Relaxed structures from a DFT study of Mn on Si's site in Si3N4 (P63/m)

They can include metastable forms and reference structures, such as a clean host or a free molecule. Learned potentials proposed many of the starting structures, and made any amorphous part.

A periodic cell (MnN96Si71, charge -1, net moment 4 μB), relaxed in DD-r2SCAN (24.8% exact exchange):
168
Lattice="0 -13.1054 0 11.3496 -6.5527 0 -3.7832 6.5527 11.5686" pbc="T T T"
N 1.129 -2.149 0.543
N 8.588 -15.296 0.711
Si 5.393 -14.612 0.723
Si 2.448 -14.251 0.688
Si 9.971 -14.269 0.719
N 5.198 -12.896 0.722
N 1.37 -11.158 0.721
N 8.914 -11.163 0.719
Si -0.208 -10.459 0.724
Si 7.348 -10.444 0.717
N -0.003 -8.75 0.724
N 4.777 -8.706 0.735
N 7.534 -8.741 0.689
Si 1.58 -8.076 0.724
Si 9.126 -8.075 0.718
Si 6.179 -7.701 0.725
N 1.423 -6.364 0.717
N 8.951 -6.349 0.712
N 5.151 -4.592 0.726
Si 3.57 -3.879 0.723
N 3.827 -2.181 0.724
N 10.338 -17.511 2.17
Si 7.789 -15.781 2.163
N 6.232 -15.051 2.165
N 2.404 -13.325 2.169
N 9.906 -13.346 2.166
Si 5.158 -11.954 2.168
Si 2.201 -11.617 2.169
Si 9.74 -11.623 2.168
N 3.78 -10.925 2.172
N 6.545 -10.931 2.169
Si 3.981 -9.218 2.176
N 2.402 -8.529 2.174
N 9.851 -8.514 2.169
N 6.16 -6.76 2.174
Si 1.382 -5.43 2.171
Si 8.937 -5.423 2.169
Si 5.98 -5.043 2.171
N -0.027 -4.496 2.171
N 2.765 -4.387 2.169
N 7.566 -4.378 2.166
Mn 0.245 -2.68 2.17
N 8.588 -15.296 3.613
Si 5.392 -14.612 3.608
Si 9.972 -14.269 3.613
N 5.198 -12.896 3.614
N 1.371 -11.157 3.618
N 8.914 -11.163 3.618
Si -0.208 -10.46 3.616
Si 7.348 -10.444 3.62
N -0.002 -8.75 3.618
N 4.778 -8.707 3.617
Si 1.581 -8.076 3.622
Si 9.126 -8.074 3.62
Si 6.179 -7.701 3.622
N 1.424 -6.365 3.626
N 8.95 -6.349 3.626
N 5.15 -4.593 3.615
Si 3.57 -3.879 3.616
N 3.826 -2.181 3.609
Si 2.448 -1.146 3.649
N 7.534 -8.741 3.652
N 1.129 -2.15 3.796
Si 5.155 -11.956 5.062
Si 2.212 -11.586 5.069
N 3.791 -10.908 5.061
N 6.547 -10.941 5.068
Si 3.991 -9.206 5.065
N 2.408 -8.525 5.07
N -1.398 -6.76 5.051
N 6.154 -6.755 5.067
Si 1.375 -5.401 5.061
Si 8.936 -5.408 5.065
Si -1.578 -5.037 5.055
Si 5.977 -5.039 5.062
N 0.003 -4.366 5.082
N 2.782 -4.402 5.064
N 7.562 -4.372 5.065
Si 7.777 -2.669 5.054
Si 0.225 -2.644 5.097
N -1.379 -1.969 5.073
N 6.209 -1.954 5.059
N 2.447 -0.175 5.091
N -1.013 2.157 5.065
N 8.583 -15.272 6.489
N 5.188 -12.9 6.506
N 1.37 -11.14 6.512
N 8.933 -11.147 6.505
Si -0.21 -10.447 6.509
Si 7.357 -10.445 6.508
N -0.003 -8.739 6.507
N 4.794 -8.71 6.51
N 7.562 -8.737 6.521
Si 1.579 -8.064 6.511
Si 9.149 -8.068 6.512
Si -1.374 -7.7 6.498
Si 6.193 -7.699 6.511
N 1.402 -6.348 6.509
N 8.963 -6.35 6.514
N 5.152 -4.588 6.51
Si 3.572 -3.892 6.506
N 3.778 -2.185 6.502
Si 5.361 -1.512 6.498
Si 2.405 -1.144 6.516
N 1.004 -2.147 6.563
N 3.786 -10.918 7.949
N -1.394 -6.753 7.938
Si -1.582 -5.039 7.949
N 7.566 -4.366 7.944
Si 7.771 -2.656 7.928
N 6.189 -1.965 7.94
Si 5.158 -11.958 7.951
N 6.553 -10.941 7.954
Si 3.992 -9.212 7.952
N 2.414 -8.513 7.955
N 6.164 -6.754 7.957
Si 1.372 -5.402 7.953
Si 5.983 -5.036 7.955
N -0.001 -4.365 7.968
N 2.77 -4.389 7.952
Si 0.203 -2.654 7.982
N -1.379 -1.964 7.966
N 2.388 -0.199 7.966
Si -2.412 1.149 7.957
Si 2.202 1.514 7.957
N -1.012 2.16 7.954
N -2.777 4.405 9.345
Si 7.356 -10.446 9.4
N -0.001 -8.738 9.396
N 4.799 -8.72 9.394
N 7.56 -8.738 9.406
Si 1.581 -8.063 9.401
Si -1.376 -7.697 9.389
Si 6.191 -7.699 9.401
N 1.406 -6.347 9.397
N -2.416 -4.59 9.396
N 5.149 -4.594 9.4
Si 3.572 -3.892 9.398
N 1.009 -2.155 9.421
N 3.778 -2.184 9.389
Si -2.208 -1.511 9.405
Si 5.366 -1.517 9.394
Si 2.408 -1.146 9.406
N -2.385 0.205 9.402
N 5.182 0.203 9.393
N 1.372 1.968 9.4
Si -0.209 2.66 9.4
Si 5.154 -11.962 10.842
N 3.78 -10.925 10.834
N 6.552 -10.948 10.844
Si 3.996 -9.222 10.837
N 2.429 -8.506 10.839
N 6.165 -6.759 10.848
N -1.334 -6.728 10.814
Si 1.371 -5.403 10.843
Si -1.572 -5.034 10.838
Si 5.987 -5.036 10.85
N 2.764 -4.389 10.838
N 7.569 -4.365 10.829
Si 7.791 -2.644 10.811
N -1.378 -1.973 10.847
N 6.188 -1.968 10.834
Si -2.409 1.153 10.85
Si 2.195 1.513 10.848
N -1 2.151 10.843
N 0.006 -4.356 10.852
Si 0.206 -2.654 10.858
N 2.372 -0.201 10.85

A periodic cell (MnN96Si71, charge -2, net moment 5 μB), relaxed in DD-r2SCAN (24.8% exact exchange):
168
Lattice="0 -13.1054 0 11.3496 -6.5527 0 -3.7832 6.5527 11.5686" pbc="T T T"
N 8.567 -15.246 0.655
Si 5.367 -14.622 0.72
Si 9.97 -14.248 0.713
N 5.18 -12.901 0.711
N 1.372 -11.135 0.72
N 8.936 -11.142 0.716
Si -0.21 -10.444 0.726
Si 7.358 -10.446 0.722
N -0.002 -8.737 0.718
N 4.8 -8.72 0.715
N 7.558 -8.738 0.729
Si 1.579 -8.061 0.725
Si 9.141 -8.065 0.729
Si 6.191 -7.698 0.728
N 1.413 -6.345 0.72
N 8.968 -6.35 0.728
N 5.151 -4.596 0.729
Si 3.575 -3.891 0.724
N 3.777 -2.183 0.707
N 1.007 -2.15 0.749
Si 2.408 -1.145 0.73
Si 7.794 -15.743 2.135
N 10.049 -13.265 2.125
N 3.773 -10.924 2.141
N 7.574 -4.366 2.143
N 10.357 -17.511 2.165
N 6.183 -15.071 2.156
N 2.366 -13.304 2.173
Si 5.148 -11.957 2.158
Si 2.189 -11.592 2.172
Si 9.786 -11.581 2.158
N 6.553 -10.949 2.162
Si 3.992 -9.226 2.154
N 2.431 -8.501 2.161
N 9.966 -8.543 2.165
N 6.164 -6.764 2.176
Si 1.375 -5.4 2.166
Si 8.946 -5.402 2.181
Si 5.994 -5.034 2.184
N 0.014 -4.351 2.178
N 2.765 -4.386 2.162
Si 0.207 -2.651 2.184
N 8.732 -15.235 3.373
Si 5.343 -14.616 3.622
Si 10.021 -14.245 3.57
N 5.147 -12.887 3.59
N 8.939 -11.162 3.61
N 1.368 -11.14 3.618
Si 7.359 -10.466 3.615
Si -0.219 -10.425 3.62
N 4.804 -8.769 3.593
N 7.562 -8.757 3.615
N 0.056 -8.729 3.617
Si 1.616 -8.056 3.617
Si 9.147 -8.086 3.614
Si 6.177 -7.73 3.612
N 9.028 -6.383 3.599
N 1.425 -6.339 3.614
N 5.129 -4.62 3.614
Si 3.574 -3.889 3.611
N 3.744 -2.186 3.567
N 0.988 -2.145 3.63
Si 2.396 -1.148 3.617
Si 5.149 -11.983 5.061
Si 2.192 -11.595 5.064
N 6.556 -10.968 5.061
N 3.779 -10.934 5.058
Si 4.008 -9.235 5.054
N 2.46 -8.49 5.057
N -1.363 -6.769 5.06
N 6.055 -6.836 5.057
Si 1.381 -5.396 5.06
Si 8.94 -5.447 5.064
Si -1.578 -5.069 5.061
Si 5.977 -5.097 5.061
N 7.536 -4.609 5.065
N 0.001 -4.371 5.064
N 2.762 -4.369 5.061
Si 0.196 -2.665 5.069
Mn 7.865 -2.655 5.062
N -1.389 -1.996 5.067
N 6.034 -1.9 5.061
N 2.372 -0.207 5.067
N -1.009 2.153 5.062
N 5.146 -12.887 6.531
N 8.94 -11.16 6.512
N 1.367 -11.141 6.509
Si 7.359 -10.467 6.508
Si -0.22 -10.425 6.504
N 4.805 -8.769 6.512
N 7.563 -8.757 6.512
N 0.054 -8.729 6.498
Si 1.615 -8.056 6.497
Si 9.148 -8.086 6.519
Si -1.329 -7.692 6.55
Si 6.178 -7.73 6.503
N 9.029 -6.383 6.53
N 1.425 -6.339 6.504
N 5.128 -4.621 6.508
Si 3.575 -3.889 6.511
N 0.989 -2.146 6.51
Si 5.344 -1.51 6.5
Si 2.397 -1.148 6.516
N 3.745 -2.186 6.559
N 8.732 -15.236 6.752
Si 3.989 -9.226 7.949
N 6.168 -6.764 7.938
Si 5.995 -5.036 7.936
Si -2.403 1.15 7.948
Si 5.146 -11.957 7.964
N 6.553 -10.951 7.96
N 3.771 -10.924 7.971
N 2.427 -8.502 7.952
N -1.303 -6.711 7.994
Si 1.376 -5.401 7.952
Si -1.563 -5.027 7.963
N 2.766 -4.385 7.96
N 7.575 -4.367 7.985
N 0.015 -4.35 7.952
Si 0.209 -2.65 7.958
Si 7.794 -2.639 7.989
N -1.379 -1.989 7.97
N 6.184 -1.966 7.966
N 2.364 -0.2 7.963
Si 2.188 1.514 7.956
N -0.993 2.147 7.959
Si 7.357 -10.447 9.402
N -0.007 -8.736 9.394
N 4.799 -8.719 9.378
N 7.563 -8.739 9.401
Si 1.574 -8.063 9.389
Si -1.382 -7.695 9.405
Si 6.191 -7.699 9.387
N 1.412 -6.346 9.396
N -2.411 -4.585 9.405
N 5.153 -4.597 9.392
Si 3.578 -3.891 9.397
N 1.01 -2.152 9.403
N 3.778 -2.183 9.42
Si -2.205 -1.512 9.405
Si 5.368 -1.515 9.401
Si 2.411 -1.144 9.405
N -2.377 0.203 9.404
N 5.176 0.205 9.412
N 1.368 1.967 9.408
Si -0.213 2.663 9.398
N -2.785 4.413 9.471
N 3.783 -10.917 10.836
N 6.555 -10.946 10.847
Si 3.985 -9.205 10.817
N 2.402 -8.518 10.829
N 6.175 -6.753 10.826
Si 1.377 -5.404 10.839
Si -1.58 -5.039 10.849
Si 5.986 -5.04 10.837
N 0.004 -4.364 10.835
N 2.772 -4.388 10.844
Si 0.208 -2.658 10.842
N -1.37 -1.961 10.849
Si -2.409 1.153 10.845
N -1.012 2.165 10.846
Si 5.154 -11.956 10.854
N -1.393 -6.749 10.86
N 7.567 -4.364 10.867
Si 7.767 -2.652 10.879
N 6.183 -1.966 10.86
N 2.381 -0.2 10.851
Si 2.2 1.519 10.852

A periodic cell (MnN96Si71, net moment 3 μB), relaxed in r2SCAN:
168
Lattice="0 -13.173 0 11.4081 -6.5865 0 -3.8027 6.5865 11.6245" pbc="T T T"
N 8.622 -15.344 0.729
Si 5.393 -14.694 0.73
Si 10.025 -14.327 0.73
N 5.215 -12.969 0.73
N 1.372 -11.204 0.724
N 8.977 -11.203 0.726
Si -0.211 -10.499 0.726
Si 7.392 -10.498 0.728
N -0.005 -8.782 0.734
N 7.6 -8.781 0.723
Si 1.586 -8.106 0.744
Si 9.191 -8.104 0.714
Si 6.218 -7.74 0.742
N 1.406 -6.381 0.732
N 9.016 -6.379 0.721
N 5.178 -4.612 0.732
Si 3.591 -3.912 0.729
N 1.019 -2.176 0.703
N 3.801 -2.196 0.725
Si 2.42 -1.155 0.716
N 4.816 -8.757 0.782
Si 0.204 -2.673 2.145
N 10.388 -17.583 2.178
Si 7.813 -15.846 2.18
N 6.228 -15.145 2.182
N 2.396 -13.376 2.165
N 9.998 -13.377 2.182
Si 5.182 -12.018 2.182
Si 2.21 -11.653 2.177
Si 9.814 -11.653 2.178
N 3.801 -10.977 2.194
N 6.585 -10.998 2.18
Si 4.007 -9.26 2.215
N 2.419 -8.561 2.196
N 10.025 -8.56 2.162
N 6.198 -6.787 2.192
Si 1.379 -5.43 2.183
Si 8.985 -5.43 2.175
Si 6.014 -5.064 2.185
N -0.003 -4.391 2.168
N 2.784 -4.413 2.181
N 7.605 -4.389 2.178
N 8.623 -15.349 3.631
Si 5.392 -14.692 3.633
Si 10.024 -14.328 3.633
N 5.214 -12.967 3.634
N 1.373 -11.2 3.629
N 8.977 -11.204 3.631
Si -0.212 -10.498 3.631
Si 7.393 -10.499 3.632
N -0.004 -8.782 3.639
N 7.6 -8.782 3.628
Si 1.587 -8.106 3.644
Si 9.19 -8.106 3.614
Si 6.222 -7.739 3.642
N 1.41 -6.382 3.636
N 9.012 -6.38 3.626
N 5.177 -4.614 3.637
Si 3.591 -3.912 3.633
N 1.014 -2.172 3.578
N 3.8 -2.195 3.631
Si 2.418 -1.154 3.616
N 4.819 -8.756 3.657
Si 0.204 -2.683 5.021
Si 5.183 -12.016 5.085
Si 2.215 -11.645 5.079
N 3.806 -10.971 5.093
N 6.586 -10.996 5.086
Si 4.013 -9.257 5.102
N 2.424 -8.563 5.094
N -1.412 -6.795 5.087
N 6.198 -6.791 5.095
Si 1.384 -5.432 5.087
Si 8.986 -5.431 5.079
Si -1.592 -5.07 5.083
Si 6.012 -5.067 5.089
N -0.001 -4.399 5.067
N 2.787 -4.413 5.086
N 7.604 -4.393 5.084
Si 7.816 -2.677 5.081
N -1.382 -1.977 5.059
N 6.233 -1.969 5.083
N 2.421 -0.19 5.062
N -1.02 2.175 5.083
N 1.059 -2.166 6.384
N 8.626 -15.356 6.533
N 5.214 -12.966 6.539
N 1.374 -11.21 6.537
N 8.979 -11.203 6.536
Si -0.211 -10.504 6.538
Si 7.396 -10.498 6.537
N -0.001 -8.786 6.542
N 7.61 -8.782 6.536
Si 1.592 -8.114 6.545
Si 9.202 -8.104 6.513
Si -1.383 -7.747 6.536
Si 6.227 -7.742 6.546
N 1.427 -6.388 6.539
N 9.018 -6.381 6.532
N 5.174 -4.618 6.543
Si 3.593 -3.904 6.535
N 3.815 -2.191 6.536
Si 5.404 -1.516 6.536
Si 2.438 -1.147 6.508
N 4.823 -8.762 6.552
Si 5.186 -12.016 7.99
N 3.798 -10.986 7.994
N 6.587 -10.993 7.991
Si 4.012 -9.268 8
N 2.427 -8.566 7.997
N -1.419 -6.799 7.988
N 6.201 -6.793 7.997
Si 1.401 -5.448 7.995
Si -1.601 -5.072 7.99
Si 6.013 -5.069 7.994
N 0.003 -4.45 7.993
N 2.773 -4.386 7.993
N 7.606 -4.397 7.989
Si 7.819 -2.681 7.984
Mn 0.286 -2.639 7.992
N 6.239 -1.968 7.987
N -1.385 -1.944 7.991
N 2.37 -0.226 7.992
Si -2.42 1.148 7.991
Si 2.205 1.507 7.993
N -1.017 2.169 7.992
Si 7.396 -10.498 9.446
N 0 -8.786 9.445
N 4.823 -8.762 9.449
N 7.61 -8.782 9.449
Si -1.382 -7.747 9.44
Si 6.226 -7.742 9.448
N -2.429 -4.616 9.444
N 5.174 -4.619 9.444
N 3.814 -2.191 9.443
Si 5.403 -1.516 9.438
N 5.214 0.208 9.442
N 1.375 1.964 9.449
Si -0.21 2.669 9.446
N -2.782 4.404 9.435
Si 1.593 -8.114 9.45
N 1.428 -6.389 9.45
Si 3.593 -3.904 9.45
Si -2.206 -1.518 9.47
Si 2.437 -1.147 9.474
N -2.39 0.205 9.451
N 1.059 -2.166 9.6
Si 5.183 -12.015 10.896
N 3.806 -10.97 10.898
N 6.586 -10.996 10.897
Si 4.015 -9.257 10.902
N 2.427 -8.563 10.903
N -1.409 -6.794 10.888
N 6.196 -6.793 10.9
Si 1.384 -5.433 10.902
Si -1.592 -5.07 10.897
Si 6.011 -5.069 10.898
N -0.001 -4.4 10.92
N 2.786 -4.413 10.9
N 7.603 -4.393 10.893
Si 7.814 -2.677 10.883
N -1.381 -1.978 10.923
N 6.231 -1.97 10.89
N 2.42 -0.189 10.92
Si -2.422 1.155 10.903
Si 2.216 1.529 10.906
N -1.019 2.174 10.901
Si 0.204 -2.684 10.963

A periodic cell (MnN96Si71, charge -1, net moment 4 μB), relaxed in r2SCAN:
168
Lattice="0 -13.173 0 11.4081 -6.5865 0 -3.8027 6.5865 11.6245" pbc="T T T"
N 1.13 -2.159 0.554
N 8.632 -15.373 0.715
Si 5.42 -14.688 0.727
Si 2.459 -14.326 0.694
Si 10.023 -14.342 0.722
N 5.225 -12.963 0.725
N 1.377 -11.215 0.724
N 8.961 -11.219 0.723
Si -0.209 -10.513 0.727
Si 7.386 -10.498 0.721
N -0.002 -8.794 0.728
N 4.803 -8.75 0.738
N 7.573 -8.786 0.693
Si 1.588 -8.117 0.728
Si 9.174 -8.116 0.72
Si 6.211 -7.741 0.728
N 1.432 -6.397 0.72
N 8.998 -6.382 0.716
N 5.178 -4.616 0.729
Si 3.59 -3.9 0.727
N 3.845 -2.193 0.728
N 10.391 -17.602 2.18
Si 7.829 -15.861 2.174
N 6.264 -15.128 2.176
N 2.417 -13.392 2.179
N 9.957 -13.413 2.177
Si 5.185 -12.016 2.179
Si 2.213 -11.676 2.18
Si 9.792 -11.681 2.179
N 3.8 -10.981 2.182
N 6.579 -10.988 2.179
Si 4.002 -9.265 2.186
N 2.415 -8.573 2.184
N 9.907 -8.552 2.179
N 6.191 -6.794 2.184
Si 1.391 -5.456 2.181
Si 8.983 -5.45 2.18
Si 6.012 -5.069 2.181
N -0.025 -4.517 2.182
N 2.784 -4.414 2.18
N 7.606 -4.4 2.177
Mn 0.243 -2.688 2.18
N 8.632 -15.373 3.631
Si 5.419 -14.688 3.625
Si 10.023 -14.342 3.631
N 5.225 -12.963 3.631
N 1.378 -11.214 3.636
N 8.961 -11.219 3.635
Si -0.209 -10.513 3.633
Si 7.387 -10.498 3.637
N -0.002 -8.794 3.635
N 4.803 -8.751 3.635
Si 1.589 -8.117 3.64
Si 9.174 -8.115 3.638
Si 6.211 -7.741 3.639
N 1.432 -6.398 3.643
N 8.997 -6.382 3.644
N 5.177 -4.616 3.632
Si 3.59 -3.9 3.633
N 3.844 -2.193 3.626
N 7.574 -8.786 3.669
Si 2.459 -1.153 3.663
N 1.13 -2.16 3.807
Si 5.182 -12.017 5.086
Si 2.223 -11.646 5.093
N 3.81 -10.965 5.086
N 6.581 -10.998 5.093
Si 4.011 -9.254 5.09
N 2.421 -8.568 5.095
N -1.406 -6.794 5.076
N 6.185 -6.789 5.092
Si 1.382 -5.429 5.085
Si 8.983 -5.436 5.09
Si -1.587 -5.063 5.079
Si 6.008 -5.066 5.087
N 0.003 -4.389 5.105
N 2.796 -4.424 5.088
N 7.601 -4.394 5.09
Si 0.224 -2.659 5.117
Si 7.817 -2.682 5.079
N -1.386 -1.978 5.097
N 6.241 -1.964 5.084
N 2.457 -0.177 5.113
N -1.018 2.168 5.089
N 8.627 -15.35 6.521
N 5.216 -12.967 6.538
N 1.377 -11.198 6.543
N 8.979 -11.205 6.536
Si -0.211 -10.501 6.54
Si 7.395 -10.499 6.539
N -0.003 -8.783 6.539
N 4.819 -8.754 6.541
Si 1.588 -8.106 6.543
Si 9.196 -8.109 6.544
Si -1.382 -7.739 6.53
Si 6.224 -7.739 6.543
N 1.41 -6.382 6.541
N 9.01 -6.383 6.545
N 5.178 -4.612 6.542
Si 3.59 -3.912 6.537
N 3.797 -2.196 6.533
Si 5.388 -1.52 6.53
Si 2.416 -1.151 6.546
N 7.601 -8.782 6.553
N 1.008 -2.159 6.592
Si 5.184 -12.02 7.989
N 3.805 -10.975 7.987
N 6.587 -10.998 7.993
Si 4.012 -9.259 7.99
N 2.426 -8.557 7.994
N -1.403 -6.788 7.978
N 6.195 -6.789 7.995
Si 1.38 -5.43 7.992
Si -1.591 -5.066 7.988
Si 6.014 -5.062 7.994
N -0.001 -4.388 8.006
N 2.784 -4.412 7.991
N 7.605 -4.389 7.983
Si 0.204 -2.668 8.018
Si 7.811 -2.669 7.968
N -1.386 -1.975 8.004
N 6.221 -1.974 7.978
N 2.399 -0.2 8.003
Si -2.424 1.155 7.995
Si 2.213 1.521 7.995
N -1.017 2.17 7.993
Si 7.394 -10.5 9.445
N -0.001 -8.783 9.442
N 4.824 -8.764 9.44
Si 1.589 -8.105 9.446
Si -1.385 -7.738 9.436
Si 6.223 -7.739 9.447
N 1.414 -6.381 9.442
N -2.429 -4.614 9.441
N 5.175 -4.618 9.446
Si 3.591 -3.912 9.444
N 3.798 -2.196 9.434
Si 5.393 -1.524 9.439
N -2.396 0.205 9.448
N 5.209 0.204 9.439
N 1.378 1.977 9.445
Si -0.211 2.674 9.446
N -2.793 4.426 9.394
N 7.599 -8.783 9.451
N 1.014 -2.166 9.465
Si -2.218 -1.519 9.451
Si 2.42 -1.152 9.451
Si 5.181 -12.023 10.894
N 3.8 -10.981 10.887
N 6.587 -11.004 10.896
Si 4.016 -9.269 10.889
N 2.441 -8.549 10.892
N -1.345 -6.764 10.869
N 6.196 -6.794 10.901
Si 1.378 -5.431 10.895
Si -1.581 -5.06 10.891
Si 6.018 -5.062 10.903
N 0.006 -4.379 10.904
N 2.778 -4.413 10.891
N 7.608 -4.388 10.882
Si 0.207 -2.668 10.91
Si 7.829 -2.658 10.869
N -1.384 -1.983 10.899
N 6.22 -1.978 10.886
N 2.384 -0.202 10.902
Si -2.421 1.158 10.903
Si 2.207 1.521 10.9
N -1.006 2.162 10.896

A periodic cell (MnN96Si71, charge -2, net moment 5 μB), relaxed in r2SCAN:
168
Lattice="0 -13.173 0 11.4081 -6.5865 0 -3.8027 6.5865 11.6245" pbc="T T T"
N 8.611 -15.326 0.663
Si 5.394 -14.697 0.724
Si 10.021 -14.323 0.718
N 5.208 -12.968 0.715
N 1.378 -11.193 0.724
N 8.981 -11.2 0.719
Si -0.212 -10.498 0.73
Si 7.396 -10.5 0.725
N -0.002 -8.782 0.721
N 4.824 -8.764 0.718
N 7.598 -8.783 0.732
Si 1.588 -8.103 0.729
Si 9.189 -8.107 0.732
Si 6.223 -7.737 0.731
N 1.421 -6.379 0.723
N 9.015 -6.383 0.731
N 5.177 -4.62 0.732
Si 3.594 -3.911 0.728
N 3.797 -2.194 0.711
Si 2.42 -1.151 0.733
N 1.012 -2.161 0.751
N 10.096 -13.336 2.137
N 10.41 -17.602 2.176
Si 7.832 -15.825 2.152
N 6.215 -15.149 2.167
N 2.378 -13.373 2.183
Si 5.176 -12.019 2.17
Si 2.202 -11.651 2.182
Si 9.836 -11.643 2.168
N 3.794 -10.98 2.153
N 6.587 -11.006 2.173
Si 4.012 -9.273 2.165
N 10.019 -8.586 2.176
N 2.444 -8.545 2.171
N 6.195 -6.798 2.186
Si 1.383 -5.429 2.177
Si 8.992 -5.43 2.191
Si 6.024 -5.06 2.195
N 0.013 -4.374 2.188
N 2.78 -4.41 2.172
N 7.612 -4.39 2.155
Si 0.208 -2.665 2.194
N 8.769 -15.314 3.402
Si 5.373 -14.692 3.641
Si 10.069 -14.32 3.591
N 5.176 -12.955 3.609
N 1.376 -11.197 3.635
N 8.985 -11.219 3.627
Si -0.219 -10.481 3.638
Si 7.397 -10.52 3.632
N 0.053 -8.775 3.635
N 4.829 -8.811 3.612
N 7.601 -8.801 3.632
Si 1.623 -8.098 3.634
Si 9.194 -8.125 3.632
Si 6.21 -7.768 3.63
N 1.433 -6.373 3.632
N 9.072 -6.414 3.617
N 5.156 -4.643 3.632
Si 3.594 -3.909 3.628
N 0.994 -2.156 3.647
N 3.765 -2.198 3.586
Si 2.409 -1.155 3.635
Si 5.177 -12.044 5.086
Si 2.205 -11.655 5.088
N 3.799 -10.989 5.082
N 6.59 -11.024 5.086
Si 4.028 -9.282 5.079
N 2.472 -8.535 5.082
N 6.092 -6.867 5.082
N -1.37 -6.802 5.085
Si 8.985 -5.47 5.089
Si 1.388 -5.425 5.084
Si -1.586 -5.094 5.085
Si 6.012 -5.118 5.085
N 7.577 -4.617 5.089
N 0.001 -4.393 5.089
N 2.777 -4.393 5.085
Si 0.198 -2.677 5.093
Mn 7.901 -2.665 5.087
N -1.394 -2.003 5.091
N 6.074 -1.914 5.085
N 2.385 -0.207 5.091
N -1.01 2.159 5.086
N 1.375 -11.198 6.541
N 8.986 -11.217 6.543
Si -0.22 -10.481 6.535
Si 7.397 -10.52 6.54
N 0.052 -8.775 6.529
N 4.829 -8.811 6.543
N 7.602 -8.802 6.544
Si 1.621 -8.099 6.529
Si 9.195 -8.125 6.55
Si 6.211 -7.768 6.534
N 1.432 -6.373 6.536
N 5.156 -4.644 6.539
Si 3.594 -3.909 6.542
N 0.995 -2.156 6.542
Si 5.374 -1.519 6.529
Si 2.41 -1.154 6.547
N 5.176 -12.955 6.562
Si -1.341 -7.734 6.578
N 9.073 -6.414 6.561
N 3.766 -2.197 6.588
N 8.769 -15.315 6.772
Si 5.174 -12.019 8.002
N 3.791 -10.98 8.009
N 6.588 -11.008 7.999
Si 4.01 -9.272 7.988
N 2.44 -8.546 7.99
N 6.199 -6.799 7.977
N -1.314 -6.748 8.031
Si 1.384 -5.429 7.99
Si -1.572 -5.055 8.001
Si 6.025 -5.062 7.975
N 0.015 -4.373 7.991
N 2.78 -4.409 7.998
N 7.613 -4.391 8.023
Si 0.21 -2.664 7.996
Si 7.832 -2.653 8.022
N -1.385 -1.997 8.008
N 6.215 -1.976 8.003
N 2.377 -0.201 8.001
Si -2.416 1.156 7.986
Si 2.2 1.522 7.995
N -0.999 2.157 7.997
Si 7.395 -10.501 9.447
N -0.007 -8.781 9.439
N 4.824 -8.763 9.425
N 7.602 -8.784 9.447
Si 1.582 -8.105 9.435
Si -1.391 -7.736 9.45
Si 6.223 -7.739 9.433
N 1.419 -6.379 9.442
N 5.178 -4.621 9.438
Si 3.597 -3.912 9.442
N 1.016 -2.163 9.448
Si 5.396 -1.523 9.445
N -2.388 0.204 9.449
Si -0.214 2.676 9.443
N -2.424 -4.609 9.45
N 3.798 -2.194 9.465
Si -2.216 -1.52 9.45
Si 2.424 -1.15 9.451
N 5.204 0.205 9.457
N 1.374 1.977 9.453
N -2.8 4.434 9.512
Si 5.18 -12.017 10.906
N 3.802 -10.973 10.889
N 6.589 -11.003 10.899
Si 4.006 -9.253 10.871
N 2.415 -8.561 10.882
N -1.402 -6.785 10.911
N 6.206 -6.788 10.88
Si 1.384 -5.432 10.892
Si -1.588 -5.065 10.901
Si 6.017 -5.066 10.89
N 0.004 -4.387 10.888
N 2.786 -4.411 10.897
N 7.606 -4.387 10.919
Si 0.209 -2.672 10.895
Si 7.808 -2.666 10.929
N -1.377 -1.971 10.902
N 6.216 -1.976 10.911
N 2.392 -0.2 10.904
Si -2.421 1.158 10.897
Si 2.211 1.527 10.904
N -1.017 2.175 10.899
